Relaxed point defects in La2Mo2O9 (P1)

Each is one defect in a periodic cell, named by the atoms that it adds and removes. Nearby atoms may have rearranged, and its site needn't be the most stable one. Unless it was free, the lattice is the bulk crystal's, which may come from another functional.

One interstitial Cu atom (CuLa8Mo8O36, charge +1), loosely relaxed in r2SCAN:
53
Lattice="-0.2969 -7.0054 -7.063 6.8238 -7.2536 0.1261 -7.2722 -7.1497 0.3874" pbc="T T T"
Mo -4.113 -15.722 -6.578
Mo 2.935 -15.747 -6.579
O 2.012 -9.421 -5.905
O 3.054 -12.416 -5.668
O -3.957 -12.323 -5.567
O -2.488 -8.165 -5.597
O -2.815 -15.354 -5.412
O 5.716 -12.344 -5.438
O 1.754 -16.34 -5.33
O -1.281 -12.322 -5.283
O 1.037 -6.518 -4.956
O 0.803 -13.766 -4.674
La 0.906 -11.266 -4.749
La -6.192 -11.189 -4.718
Mo 4.266 -12.16 -4.38
Mo -2.749 -12.088 -4.266
O -0.071 -9.001 -4.18
O -0.56 -16.242 -4.142
O 3.433 -10.698 -3.752
O -3.566 -10.58 -3.684
Mo 0.915 -7.64 -3.607
Mo 0.638 -15.06 -3.504
O -2.811 -6.201 -3.337
O -3.015 -13.354 -3.076
O 5.862 -11.25 -3.089
O -1.195 -11.129 -3.009
La 4.748 -8.838 -2.918
La -2.219 -8.71 -2.858
O 2.448 -8.122 -2.942
O -4.651 -8.223 -2.772
O 1.495 -4.534 -2.646
O 1.209 -11.806 -2.384
O -0.089 -6.98 -2.309
Cu -5.002 -9.959 -2.168
O -0.336 -14.479 -2.15
Mo -0.115 -4.166 -1.526
Mo -0.272 -11.329 -1.347
La 3.218 -5.598 -1.109
O -0.295 -2.469 -1.058
La -3.882 -5.474 -1.007
O -0.402 -9.608 -0.922
O 4.482 -7.663 -0.884
O -1.48 -5.087 -0.853
O -2.557 -7.59 -0.832
O -1.611 -12.362 -0.715
O -3.551 -10.083 -0.723
O 3.419 -10.141 -0.577
O 2.028 -7.507 -0.156
O 0.982 -4.89 -0.173
O -5.027 -7.443 -0.046
O 0.765 -12.011 0.116
La 6.605 -7.254 0.074
La -0.464 -7.226 0.231

One interstitial Cu atom (CuLa8Mo8O36, charge +3), loosely relaxed in r2SCAN:
53
Lattice="-0.2969 -7.0054 -7.063 6.8238 -7.2536 0.1261 -7.2722 -7.1497 0.3874" pbc="T T T"
La -0.383 -7.143 -6.976
Mo 3.252 -15.705 -6.786
La -0.841 -13.901 -6.773
Mo -4.165 -15.544 -6.575
O 1.804 -9.194 -6.032
O 3.062 -12.462 -5.725
O -2.319 -8.321 -5.665
O 2.005 -16.614 -5.57
O -4.026 -12.346 -5.563
O 5.744 -12.322 -5.378
O -2.955 -15.28 -5.283
O -1.355 -12.012 -5.166
La 0.956 -11.137 -4.869
O 0.997 -6.515 -4.858
O 0.676 -13.59 -4.643
Mo 4.245 -12.135 -4.425
La -6.193 -11.162 -4.448
Mo -2.899 -11.982 -4.256
O -0.41 -16.126 -4.199
O -0.182 -8.99 -4.088
O 3.378 -10.647 -3.876
O -3.748 -10.544 -3.631
Mo 0.808 -7.638 -3.503
Mo 0.535 -14.835 -3.397
O -2.825 -6.132 -3.332
O 5.826 -11.08 -3.06
La 4.626 -8.682 -3.146
O -3.104 -13.253 -3.03
O 2.328 -8.214 -2.872
O -4.764 -8.088 -2.86
O -1.438 -10.98 -2.8
La -2.413 -8.63 -2.766
O 1.427 -4.467 -2.546
O 1.013 -12.03 -2.334
O -0.192 -6.935 -2.237
O -0.57 -14.457 -2.068
Mo -0.111 -4.049 -1.539
Mo -0.385 -11.356 -1.415
La 3.221 -5.173 -1.155
O -0.353 -9.503 -0.952
La -3.84 -5.332 -1.008
O -0.149 -2.384 -0.993
O 3.728 -10.051 -0.829
O 4.259 -7.432 -0.833
O -1.478 -4.973 -0.823
O -2.644 -7.425 -0.735
O -1.438 -12.454 -0.551
O -3.448 -9.928 -0.604
O 1.747 -7.889 -0.064
O -5.086 -7.222 -0.086
O 0.976 -4.883 -0.114
O 0.847 -11.37 0.229
Cu 1.079 -9.565 0.186

One interstitial Cu atom (CuLa8Mo8O36, charge -1), loosely relaxed in r2SCAN:
53
Lattice="-0.2969 -7.0054 -7.063 6.8238 -7.2536 0.1261 -7.2722 -7.1497 0.3874" pbc="T T T"
Mo 2.925 -15.744 -6.698
Mo -4.119 -15.594 -6.508
Cu -2.57 -18.031 -6.335
O 3.133 -12.246 -5.792
O 1.939 -9.219 -5.849
O -2.505 -8.184 -5.71
O -3.933 -12.282 -5.576
O 1.772 -16.469 -5.539
O 5.731 -12.023 -5.503
O -2.84 -15.193 -5.299
O -1.264 -12.277 -5.254
O 0.786 -6.532 -5.003
La 1.051 -11.278 -4.859
O 0.79 -13.805 -4.693
La -6.065 -11.199 -4.676
Mo -2.727 -12.07 -4.204
Mo 4.289 -12.081 -4.232
O -0.179 -9.093 -4.187
O -0.462 -16.3 -3.962
O 3.221 -10.605 -3.803
Mo 0.747 -7.682 -3.654
O -3.718 -10.631 -3.634
Mo 0.591 -14.973 -3.389
O -2.858 -6.262 -3.39
O -3.034 -13.397 -3.093
O 5.557 -11.192 -2.995
O -1.342 -11.131 -2.976
La 4.614 -8.836 -2.97
O 2.32 -8.023 -2.979
La -2.376 -8.813 -2.779
O -4.732 -8.235 -2.794
O 1.315 -4.658 -2.703
O 1.186 -11.863 -2.438
O -0.27 -7.084 -2.351
O -0.403 -14.306 -2.101
Mo -0.12 -4.083 -1.564
Mo -0.246 -11.319 -1.384
La 3.07 -5.581 -1.208
O -0.151 -2.356 -1.178
O -0.344 -9.587 -0.996
O 4.418 -7.624 -0.972
La -3.847 -5.406 -1.006
O 3.459 -10.095 -0.777
O -2.594 -7.573 -0.788
O -1.464 -5.114 -0.827
O -1.662 -12.349 -0.727
O -3.4 -10.062 -0.495
O 1.979 -7.487 -0.198
O 0.963 -4.87 -0.152
O -5.045 -7.357 -0.057
La 6.536 -7.178 0.043
O 0.763 -12.008 0.087
La -0.46 -7.074 0.206

One interstitial Cu atom (CuLa8Mo8O36, atomic moments summing to 0.9 μB), loosely relaxed in r2SCAN:
53
Lattice="-0.2969 -7.0054 -7.063 6.8238 -7.2536 0.1261 -7.2722 -7.1497 0.3874" pbc="T T T"
Mo 2.951 -15.752 -6.578
Mo -4.121 -15.692 -6.598
O 1.966 -9.364 -5.944
O 3.13 -12.337 -5.672
O -3.936 -12.321 -5.56
O -2.467 -8.174 -5.592
O -2.853 -15.343 -5.393
O 5.756 -12.378 -5.439
O 1.783 -16.331 -5.305
O -1.268 -12.338 -5.218
O 1.063 -6.552 -4.967
La 1.002 -11.276 -4.8
O 0.824 -13.772 -4.682
La -6.178 -11.209 -4.72
Mo 4.345 -12.119 -4.31
O -0.551 -16.25 -4.172
Mo -2.745 -12.089 -4.235
O -0.074 -9.043 -4.198
O 3.361 -10.654 -3.789
O -3.586 -10.575 -3.684
Mo 0.914 -7.683 -3.627
Mo 0.651 -15.076 -3.527
O -2.837 -6.194 -3.34
O -3.044 -13.361 -3.057
O 5.746 -11.218 -3.129
O -1.248 -11.124 -2.967
La 4.727 -8.843 -2.948
La -2.219 -8.729 -2.858
O 2.428 -8.165 -2.926
O -4.642 -8.21 -2.772
O 1.479 -4.563 -2.66
O 1.189 -11.816 -2.385
O -0.116 -7.029 -2.351
O -0.346 -14.497 -2.186
Cu -5.021 -9.979 -2.182
Mo -0.104 -4.108 -1.502
Mo -0.269 -11.325 -1.341
La 3.206 -5.579 -1.06
O -0.272 -2.41 -1.058
La -3.846 -5.454 -1.011
O -0.397 -9.602 -0.924
O 4.463 -7.676 -0.875
O -1.473 -5.17 -0.862
O -2.567 -7.613 -0.834
O -1.594 -12.383 -0.703
O -3.566 -10.082 -0.714
O 3.419 -10.161 -0.553
O 2.027 -7.518 -0.14
O -5.028 -7.405 -0.071
O 0.983 -4.937 -0.109
O 0.781 -11.981 0.124
La 6.594 -7.247 0.065
La -0.455 -7.143 0.204

One interstitial Cu atom (CuLa8Mo8O36, charge +2, atomic moments summing to 0.9 μB), loosely relaxed in r2SCAN:
53
Lattice="-0.2969 -7.0054 -7.063 6.8238 -7.2536 0.1261 -7.2722 -7.1497 0.3874" pbc="T T T"
Mo 2.875 -15.755 -6.779
Cu -2.124 -10.475 -6.698
Mo -4.108 -15.693 -6.513
O 1.966 -9.299 -5.821
O -2.448 -8.676 -5.784
O 1.732 -16.515 -5.665
O 3.057 -12.468 -5.653
O -3.87 -12.286 -5.572
O 5.744 -12.309 -5.449
O -1.352 -11.67 -5.368
O -2.774 -15.381 -5.332
O 1.006 -6.504 -4.913
O 0.458 -13.618 -4.681
La -6.137 -11.165 -4.677
La 0.969 -11.154 -4.721
Mo 4.301 -12.168 -4.392
Mo -2.793 -11.929 -4.174
O -0.173 -8.939 -4.033
O -0.346 -16.222 -3.912
O 3.427 -10.72 -3.753
O -3.794 -10.574 -3.607
Mo 0.847 -7.58 -3.529
O -2.666 -6.253 -3.391
Mo 0.552 -14.8 -3.348
O -2.976 -13.312 -3.1
O 5.854 -11.251 -3.108
La 4.689 -8.787 -3.005
O -1.35 -11.104 -2.895
O 2.395 -8.109 -2.918
O -4.656 -7.858 -2.889
La -2.359 -8.806 -2.688
O 1.524 -4.526 -2.658
O 1.114 -11.837 -2.402
O -0.057 -6.81 -2.212
O -0.451 -14.296 -1.998
Mo 0.045 -4.149 -1.658
Mo -0.29 -11.307 -1.27
O -0.101 -2.448 -1.178
La -3.933 -5.558 -1.104
La 3.232 -5.483 -1.103
O -0.396 -9.578 -0.89
O 4.464 -7.64 -0.875
O 3.505 -10.16 -0.827
O -2.57 -7.535 -0.754
O -1.529 -4.948 -0.83
O -1.635 -12.295 -0.597
O -3.516 -10.022 -0.606
O 2.006 -7.438 -0.166
O 0.949 -4.873 -0.169
O -5.037 -7.424 -0.042
O 0.791 -11.997 0.119
La 6.655 -7.232 0.104
La -0.479 -7.1 0.231

One interstitial S atom (La8Mo8O36S, charge -2), loosely relaxed in r2SCAN:
53
Lattice="-0.2969 -7.0054 -7.063 6.8238 -7.2536 0.1261 -7.2722 -7.1497 0.3874" pbc="T T T"
Mo 3.029 -15.717 -6.687
Mo -4.413 -15.675 -6.615
O 1.473 -9.405 -6.318
O 3.06 -12.304 -5.809
O -2.324 -8.164 -5.763
O -3.911 -12.232 -5.583
O 5.723 -12.243 -5.556
O 2.052 -16.5 -5.437
O -1.281 -12.077 -5.436
O -3.577 -15.348 -5.123
O 0.868 -6.54 -5.074
S -0.882 -16.077 -4.931
La 0.91 -11.237 -4.789
O 0.746 -13.731 -4.606
La -6.096 -11.168 -4.641
Mo 4.288 -11.981 -4.516
Mo -2.69 -11.983 -4.279
O 0.157 -8.936 -4.017
O 3.309 -10.538 -3.939
O -3.615 -10.644 -3.52
Mo 0.831 -7.389 -3.505
Mo 0.74 -15.08 -3.33
O 4.125 -13.235 -3.323
O -2.848 -13.339 -3.184
O 5.739 -11.082 -3.231
O -1.151 -11.067 -3.1
La 4.63 -8.744 -3.008
O -6.092 -9.599 -2.853
O -4.405 -7.614 -2.856
O 2.407 -7.714 -2.815
O 1.257 -5.114 -2.832
La -2.303 -8.76 -2.599
O 1.257 -11.745 -2.43
O -0.425 -7.099 -2.26
O -0.383 -14.45 -2.117
Mo -0.078 -4.044 -1.733
Mo -0.206 -11.287 -1.359
La 3.188 -5.484 -1.267
La -3.848 -5.471 -1.09
O -1.432 -4.973 -1.061
O -0.374 -2.421 -1.112
O -0.397 -9.57 -1.008
O 4.459 -7.524 -0.976
O -1.592 -12.276 -0.798
O 3.469 -10.03 -0.822
O -3.514 -9.999 -0.666
O -2.596 -7.51 -0.597
O 1.005 -4.767 -0.344
O -5.156 -7.292 -0.194
O 2.06 -7.458 -0.103
La 6.57 -7.266 0.037
O 0.833 -11.881 0.062
La -0.33 -6.995 0.225

One interstitial S atom (La8Mo8O36S), loosely relaxed in r2SCAN:
53
Lattice="-0.2969 -7.0054 -7.063 6.8238 -7.2536 0.1261 -7.2722 -7.1497 0.3874" pbc="T T T"
Mo -4.118 -15.651 -6.482
O 1.805 -16.746 -5.936
O 3.084 -12.525 -5.777
O 1.903 -9.242 -5.847
O -3.897 -12.322 -5.542
O 5.811 -11.996 -5.426
S -2.891 -8.303 -5.35
O -1.813 -7.118 -5.317
O -2.822 -15.367 -5.241
O -1.254 -12.263 -5.129
O 0.963 -6.517 -4.966
La 1.009 -11.239 -4.805
O 0.847 -13.772 -4.719
La -6.046 -11.196 -4.632
Mo 4.307 -12.231 -4.485
Mo -2.773 -12.065 -4.171
O -0.209 -9.131 -4.164
O -0.275 -16.261 -4.006
O 3.434 -10.711 -4.046
Mo 0.745 -7.716 -3.673
O -3.733 -10.658 -3.554
Mo 0.638 -14.877 -3.361
O -2.855 -6.043 -3.213
La 4.677 -8.852 -3.111
O 2.302 -8.212 -3.063
O -3.093 -13.383 -3.038
O 5.759 -11.154 -2.995
O -1.372 -11.122 -2.851
O -4.704 -8.068 -2.693
O 1.389 -4.549 -2.598
La -2.339 -8.836 -2.549
O 1.125 -11.815 -2.422
O -0.229 -7.078 -2.348
O -0.502 -14.271 -2.16
Mo -0.088 -4.049 -1.551
Mo -0.295 -11.339 -1.297
O 3.366 -10.116 -1.265
La -3.828 -5.397 -1.05
La 3.166 -5.416 -1.145
O -0.126 -2.341 -1.114
O 4.378 -7.684 -0.86
O -0.386 -9.632 -0.848
O -1.439 -4.997 -0.769
O -2.551 -7.523 -0.657
O -1.658 -12.338 -0.616
O -3.515 -10.013 -0.548
O 1.777 -7.499 -0.471
Mo 2.977 -8.793 -0.12
O 0.995 -4.817 -0.104
O -4.977 -7.362 -0.033
O 0.775 -12.077 0.091
La -0.474 -7.027 0.255
La -0.54 -14.275 0.39

One interstitial S atom (La8Mo8O36S, charge +2), loosely relaxed in r2SCAN:
53
Lattice="-0.2969 -7.0054 -7.063 6.8238 -7.2536 0.1261 -7.2722 -7.1497 0.3874" pbc="T T T"
La 6.251 -14.189 -6.922
Mo -4.083 -15.87 -6.643
O 2.668 -10.379 -6.622
Mo 3.016 -15.6 -6.483
O -3.99 -12.698 -5.706
O 3.073 -12.729 -5.586
O -2.32 -7.95 -5.555
O -1.252 -12.038 -5.285
O 5.701 -11.729 -5.345
O -3.301 -15.386 -5.146
La 0.788 -18.121 -5.049
O 1.966 -15.829 -4.92
La 1.017 -11.229 -4.88
O 0.665 -6.241 -4.868
O 0.531 -13.589 -4.583
Mo -2.834 -12.112 -4.514
O 0.511 -8.956 -4.495
Mo 4.23 -12.046 -4.44
O -0.545 -16.06 -4.349
O -3.472 -10.515 -4.213
O 3.34 -10.614 -3.827
Mo 0.881 -7.471 -3.631
Mo 0.666 -14.952 -3.481
La 4.701 -8.59 -3.206
La -2.548 -8.529 -3.199
O -2.482 -5.956 -3.249
O -2.772 -13.162 -3.085
O 2.476 -7.5 -2.888
O -5.486 -11.629 -2.769
O -4.618 -7.427 -2.663
O 5.856 -10.715 -2.554
O -1.203 -10.487 -2.625
O 1.086 -11.693 -2.377
O -0.317 -7.385 -2.318
O -0.429 -14.714 -2.061
S -5.577 -10.196 -2.106
O -4.107 -9.928 -1.605
Mo -0.325 -11.22 -1.257
La 3.213 -5.604 -1.207
La -4.041 -5.603 -1.135
Mo -0.431 -4.005 -1.055
O 4.398 -7.791 -0.854
O -1.676 -12.296 -0.665
O -2.496 -8.136 -0.699
O -1.705 -5.21 -0.695
O 0.906 -5.131 -0.433
O -0.039 -9.843 -0.163
O 1.989 -7.547 -0.129
O 3.148 -10.238 0.002
O -0.412 -2.626 -0.01
O 0.761 -12.391 0.073
O -5.185 -7.833 0.168
La -0.345 -7.313 0.218

One interstitial S atom (La8Mo8O36S, charge +4), loosely relaxed in r2SCAN:
53
Lattice="-0.2969 -7.0054 -7.063 6.8238 -7.2536 0.1261 -7.2722 -7.1497 0.3874" pbc="T T T"
La -0.677 -7.264 -6.897
Mo -3.755 -16.226 -6.659
Mo 2.79 -15.687 -6.674
La -0.543 -14.61 -6.499
O 1.965 -9.347 -6.189
O -3.827 -12.573 -5.821
O 1.357 -16.268 -5.73
S -4.64 -13.847 -5.652
O 3.226 -12.265 -5.73
O -2.76 -8.272 -5.562
O -2.503 -16.675 -5.526
O -1.251 -12.358 -5.411
O 5.9 -12.557 -5.271
La 1.073 -11.131 -4.804
O -5.722 -13.435 -4.647
O 0.932 -13.561 -4.45
La -6.259 -10.889 -4.548
Mo 4.372 -12.141 -4.366
O -0.227 -8.171 -4.373
Mo -2.423 -11.95 -4.133
O -3.7 -10.686 -4.095
O -0.573 -15.86 -3.933
O 3.314 -10.82 -3.583
O -2.776 -6.211 -3.361
Mo 0.738 -7.135 -3.278
Mo 0.614 -14.753 -3.179
O -2.891 -13.36 -3.186
O 5.827 -11.079 -3.22
O -1.265 -10.955 -3.159
La -2.393 -8.719 -2.906
O 2.183 -7.986 -2.897
La 4.625 -8.926 -2.845
O -4.77 -8.354 -2.796
O 1.132 -5.205 -2.804
O 1.034 -11.734 -2.367
O -0.339 -7.204 -1.907
O -0.227 -14.186 -1.765
Mo -0.129 -4.169 -1.527
La 3.248 -5.568 -1.211
O -0.294 -2.425 -1.242
La 2.972 -12.4 -1.126
Mo -0.217 -11.293 -1.098
O -3.505 -10.312 -0.988
O -0.581 -9.578 -0.968
O 4.408 -7.648 -0.852
O -1.513 -4.955 -0.881
O 3.345 -10.04 -0.745
O -1.597 -12.284 -0.625
O -2.694 -7.783 -0.481
O 1.082 -4.603 -0.272
O 1.986 -7.281 -0.154
O -5.144 -6.944 0.119
O 0.894 -11.609 0.246

One interstitial S atom (La8Mo8O36S, charge -1, atomic moments summing to 0.7 μB), loosely relaxed in r2SCAN:
53
Lattice="-0.2969 -7.0054 -7.063 6.8238 -7.2536 0.1261 -7.2722 -7.1497 0.3874" pbc="T T T"
Mo -4.171 -15.735 -6.682
Mo 2.945 -15.748 -6.67
O 1.897 -9.384 -6.037
O 3.057 -12.271 -5.777
S -1.813 -9.999 -5.778
O 1.833 -16.633 -5.601
O -3.98 -12.382 -5.558
O -2.832 -15.436 -5.521
O 5.703 -12.283 -5.427
O 4.092 -15.061 -5.304
O -1.238 -12.59 -5.194
O 0.916 -6.555 -4.968
La 0.827 -11.215 -4.824
O 0.965 -13.722 -4.637
La -6.149 -11.189 -4.624
Mo 4.21 -12.044 -4.429
Mo -2.764 -12.045 -4.293
O -0.443 -16.164 -4.07
O 3.386 -10.528 -3.899
O 0.219 -9.018 -3.838
O -3.763 -10.737 -3.512
Mo 0.626 -14.895 -3.393
Mo 0.897 -7.462 -3.434
O 3.843 -13.266 -3.21
O -2.895 -13.333 -3.087
O 5.758 -11.199 -3.136
O -1.244 -11.104 -2.95
La -2.39 -8.78 -2.913
La 4.731 -8.832 -2.843
O -4.726 -8.27 -2.85
O 2.499 -7.722 -2.777
O 1.345 -4.856 -2.732
O 1.19 -11.734 -2.378
O -0.3 -6.952 -2.225
O -0.347 -14.246 -2.073
Mo -0.073 -4.202 -1.617
O -0.05 -2.455 -1.371
Mo -0.286 -11.295 -1.326
La 3.226 -5.518 -1.211
O 3.393 -9.963 -0.956
La -3.886 -5.386 -1.015
O -2.624 -7.553 -0.899
O -1.49 -5.013 -0.863
O -3.54 -10.063 -0.769
O -0.395 -9.597 -0.839
O 4.565 -7.631 -0.835
O -1.648 -12.277 -0.644
O 0.99 -4.854 -0.211
O 2.035 -7.507 -0.122
O -5.052 -7.389 -0.138
O 0.75 -12.034 0.131
La 6.666 -7.159 0.092
La -0.581 -7.259 0.235

One interstitial S atom (La8Mo8O36S, charge +1, atomic moments summing to 0.7 μB), loosely relaxed in r2SCAN:
53
Lattice="-0.2969 -7.0054 -7.063 6.8238 -7.2536 0.1261 -7.2722 -7.1497 0.3874" pbc="T T T"
La -0.798 -14.001 -6.8
Mo -4.13 -15.644 -6.471
O 1.845 -16.6 -5.822
O 3.122 -12.528 -5.774
O 1.88 -9.21 -5.848
O -3.924 -12.3 -5.531
O 5.803 -12.085 -5.403
S -2.773 -8.607 -5.422
O -2.83 -15.331 -5.251
O -1.736 -7.483 -5.306
O -1.281 -12.223 -5.149
O 0.937 -6.536 -4.958
O 0.832 -13.75 -4.751
La 0.969 -11.228 -4.812
La -6.05 -11.183 -4.643
Mo 4.282 -12.112 -4.469
Mo -2.788 -12.08 -4.158
O 3.407 -10.603 -4.059
O -0.286 -16.243 -4.027
O -0.138 -9.182 -4.045
Mo 0.77 -7.708 -3.635
O -3.748 -10.717 -3.465
Mo 0.669 -14.875 -3.405
O 3.991 -13.273 -3.169
La 4.706 -8.79 -3.14
O -3.058 -13.404 -3.026
O 5.711 -11.072 -2.993
O 2.345 -8.123 -3.013
O -1.364 -11.151 -2.851
O -4.625 -8.065 -2.828
O 1.335 -4.522 -2.609
La -2.299 -8.876 -2.511
O 1.134 -11.851 -2.427
O -0.234 -7.07 -2.331
O -0.431 -14.292 -2.151
Mo -0.121 -4.023 -1.545
Mo -0.28 -11.356 -1.309
O 3.203 -10.112 -1.27
La 3.148 -5.363 -1.173
La -3.843 -5.441 -1.057
O -0.164 -2.326 -1.07
O -0.382 -9.646 -0.864
O 4.36 -7.704 -0.82
O -1.476 -4.978 -0.79
O -2.561 -7.531 -0.677
O -1.643 -12.356 -0.619
O -3.506 -10.016 -0.526
O 1.757 -7.451 -0.466
Mo 2.937 -8.76 -0.172
O -4.984 -7.371 -0.081
O 0.974 -4.793 -0.113
O 0.791 -12.062 0.101
La -0.499 -14.241 0.388

One interstitial S atom (La8Mo8O36S, charge +3, atomic moments summing to 0.7 μB), loosely relaxed in r2SCAN:
53
Lattice="-0.2969 -7.0054 -7.063 6.8238 -7.2536 0.1261 -7.2722 -7.1497 0.3874" pbc="T T T"
La -0.293 -7.105 -6.913
La -0.767 -13.748 -6.806
S -0.303 -16.655 -6.526
Mo -4.059 -15.624 -6.51
O 1.125 -16.665 -6.04
O 1.96 -9.18 -5.819
O 3.123 -12.409 -5.681
O -4.013 -12.309 -5.565
O 3.724 -15.686 -5.402
O 5.823 -12.318 -5.399
O -2.78 -15.312 -5.256
O -1.316 -12.038 -5.149
O 0.814 -13.696 -4.852
La 1.026 -11.12 -4.77
O 1.086 -6.478 -4.813
Mo 4.336 -12.122 -4.404
La -6.178 -11.185 -4.409
Mo -2.875 -12.003 -4.258
O -0.271 -8.911 -4.288
O 3.451 -10.68 -3.77
O -0.204 -15.939 -3.713
O -3.701 -10.553 -3.62
Mo 0.845 -7.708 -3.564
O -2.622 -6.165 -3.36
Mo 0.723 -14.482 -3.281
La 4.738 -8.689 -3.175
O -3.122 -13.281 -3.05
O 5.912 -11.03 -3.133
O 2.336 -8.334 -2.928
O -1.217 -11.061 -2.8
O -4.599 -7.819 -2.797
La -2.35 -8.714 -2.737
O 1.17 -12.431 -2.632
O 1.446 -4.454 -2.537
O -0.115 -7.082 -2.237
O -0.545 -14.005 -1.928
Mo -0.063 -3.921 -1.554
Mo -0.387 -12.007 -1.488
La -3.826 -5.436 -1.079
La 3.116 -5.384 -1.084
O -0.155 -2.234 -1.099
O -0.119 -9.903 -0.96
O 4.503 -7.687 -0.859
O -1.45 -4.874 -0.931
O 3.304 -10.165 -0.773
O -2.52 -7.496 -0.707
O -1.768 -12.426 -0.492
O -3.452 -9.991 -0.543
O 1.935 -7.432 -0.232
O -4.992 -7.373 -0.06
O 0.952 -4.668 -0.08
O 0.736 -12.153 -0.028
Mo 3.275 -8.629 0.087

One interstitial F atom (FLa8Mo8O36, charge -1), loosely relaxed in r2SCAN:
53
Lattice="-0.2969 -7.0054 -7.063 6.8238 -7.2536 0.1261 -7.2722 -7.1497 0.3874" pbc="T T T"
Mo -4.213 -15.751 -6.594
La -0.794 -14.499 -6.559
Mo 2.964 -15.684 -6.541
O 1.847 -9.388 -5.962
O 2.994 -12.374 -5.655
O 5.638 -12.059 -5.606
O -2.376 -8.144 -5.64
O -4.013 -12.372 -5.535
O -1.315 -12.208 -5.393
O -2.962 -15.441 -5.313
O 1.879 -16.138 -5.11
O 0.707 -6.473 -5.008
La 0.859 -11.146 -4.694
O 0.726 -13.638 -4.563
La -6.225 -11.145 -4.582
O -0.542 -16.008 -4.432
Mo 4.277 -12.008 -4.448
Mo -2.754 -12.043 -4.308
O -0.012 -8.832 -3.997
O 3.382 -10.565 -3.79
O -3.554 -10.596 -3.657
Mo 0.793 -15.036 -3.483
Mo 0.813 -7.336 -3.414
O -2.558 -6.052 -3.395
O 5.883 -11.053 -3.247
O -2.889 -13.335 -3.117
La 4.811 -8.708 -3.14
O -1.131 -11.099 -3.021
O 2.425 -7.837 -2.961
O -4.425 -7.662 -2.841
O 1.241 -5.232 -2.769
La -2.246 -8.731 -2.716
F -5.905 -9.756 -2.631
O 1.245 -11.752 -2.357
O -0.306 -14.575 -2.145
O -0.291 -7.221 -2.002
Mo -0.107 -4.067 -1.61
Mo -0.275 -11.385 -1.308
La 3.123 -5.59 -1.187
O -0.446 -2.406 -1.089
La -3.896 -5.542 -1.037
O -1.46 -4.959 -0.997
O 4.357 -7.682 -0.89
O -1.632 -12.451 -0.812
O -0.494 -9.711 -0.754
O -3.531 -10.065 -0.678
O -2.586 -7.553 -0.664
O 3.267 -10.201 -0.336
O 1.084 -4.55 -0.29
O -5.101 -7.461 -0.107
O 1.952 -7.477 -0.065
O 0.754 -12.087 0.104
La 6.568 -7.293 0.077

One interstitial F atom (FLa8Mo8O36, charge +1), loosely relaxed in r2SCAN:
53
Lattice="-0.2969 -7.0054 -7.063 6.8238 -7.2536 0.1261 -7.2722 -7.1497 0.3874" pbc="T T T"
Mo 2.882 -15.675 -6.673
O 2.041 -9.386 -6.042
O 3.072 -12.461 -5.777
O -1.31 -12.089 -5.765
O 1.707 -16.462 -5.565
O -2.735 -15.31 -5.567
O -3.83 -12.211 -5.561
O -2.609 -8.077 -5.617
O 5.786 -12.134 -5.218
O 0.942 -6.558 -5.15
La 0.931 -11.163 -4.87
O 0.469 -13.748 -4.657
La -5.924 -11.215 -4.52
Mo 4.192 -12.187 -4.432
O -0.159 -8.916 -4.338
Mo -2.647 -12.07 -4.182
O -0.543 -16.393 -3.993
O 3.428 -10.703 -3.848
Mo 0.845 -7.592 -3.684
Mo 0.518 -15.053 -3.442
O -1.111 -11.26 -3.422
O -3.678 -10.871 -3.362
O 3.902 -13.467 -3.259
O -2.797 -13.521 -3.23
O 2.312 -8.345 -3.122
O -4.688 -8.229 -3.104
F 1.841 -5.727 -3.024
La -2.342 -8.708 -2.924
La 4.627 -8.821 -2.812
O 1.235 -11.859 -2.453
O -1.325 -4.175 -2.502
O -0.257 -7.07 -2.392
O -6.045 -10.472 -2.1
O -0.358 -14.569 -1.989
Mo -0.07 -11.339 -1.302
Mo 0.011 -3.813 -1.345
O -0.376 -9.607 -1.204
La 3.298 -5.388 -1.22
O -2.517 -7.483 -0.956
La -3.677 -5.396 -1.02
O -1.497 -12.303 -0.873
O 4.438 -7.487 -0.911
O -3.37 -9.987 -0.768
O 3.465 -9.998 -0.777
O -0.425 -2.309 -0.564
O 1.992 -7.439 -0.239
O -4.962 -7.335 -0.165
O 1.08 -4.852 -0.247
O -1.428 -4.987 -0.082
O 0.882 -11.803 0.146
La -0.418 -7.326 0.146
La 6.611 -7.222 0.117
Mo -3.783 -8.659 0.37

One interstitial F atom (FLa8Mo8O36, atomic moments summing to 0.9 μB), loosely relaxed in r2SCAN:
53
Lattice="-0.2969 -7.0054 -7.063 6.8238 -7.2536 0.1261 -7.2722 -7.1497 0.3874" pbc="T T T"
Mo -4.091 -15.702 -6.653
Mo 2.871 -15.672 -6.694
O 2.035 -9.447 -6.011
O 3.084 -12.451 -5.742
O 1.755 -16.512 -5.564
O 4.223 -15.297 -5.553
O -3.897 -12.356 -5.559
O -2.754 -15.356 -5.517
O -1.266 -12.109 -5.494
O 5.779 -12.102 -5.251
O 0.871 -6.582 -5.149
O 0.608 -13.75 -4.668
La 0.901 -11.174 -4.721
La -5.933 -11.24 -4.544
Mo 4.213 -12.156 -4.402
Mo -2.63 -12.13 -4.287
O -0.225 -8.939 -4.317
O -0.485 -16.344 -3.915
O 3.397 -10.699 -3.817
Mo 0.833 -7.629 -3.699
O -3.602 -10.798 -3.533
Mo 0.562 -14.989 -3.4
O -2.86 -6.201 -3.356
O -2.669 -13.551 -3.279
O 2.282 -8.452 -3.186
O -1.121 -11.186 -3.089
F 2.02 -5.861 -3.13
O -4.671 -8.211 -3.014
La -2.329 -8.763 -2.854
La 4.621 -8.81 -2.843
O -1.201 -4.015 -2.793
O 1.261 -11.788 -2.394
O -0.192 -7.07 -2.368
O -5.916 -10.696 -2.089
O -0.302 -14.382 -1.988
Mo 0.005 -3.803 -1.382
Mo -0.199 -11.306 -1.328
La 3.238 -5.334 -1.185
O -0.353 -9.583 -1.008
O 4.384 -7.467 -0.967
La -3.844 -5.453 -1.025
O -2.554 -7.515 -0.907
O -3.4 -10.01 -0.767
O 3.483 -9.993 -0.791
O -0.392 -2.21 -0.768
O -1.612 -12.238 -0.703
O -1.438 -5.003 -0.712
O 1.952 -7.433 -0.215
O 1.006 -4.791 -0.168
O -5 -7.413 -0.118
O 0.796 -11.952 0.117
La 6.542 -7.111 0.096
La -0.455 -7.2 0.153
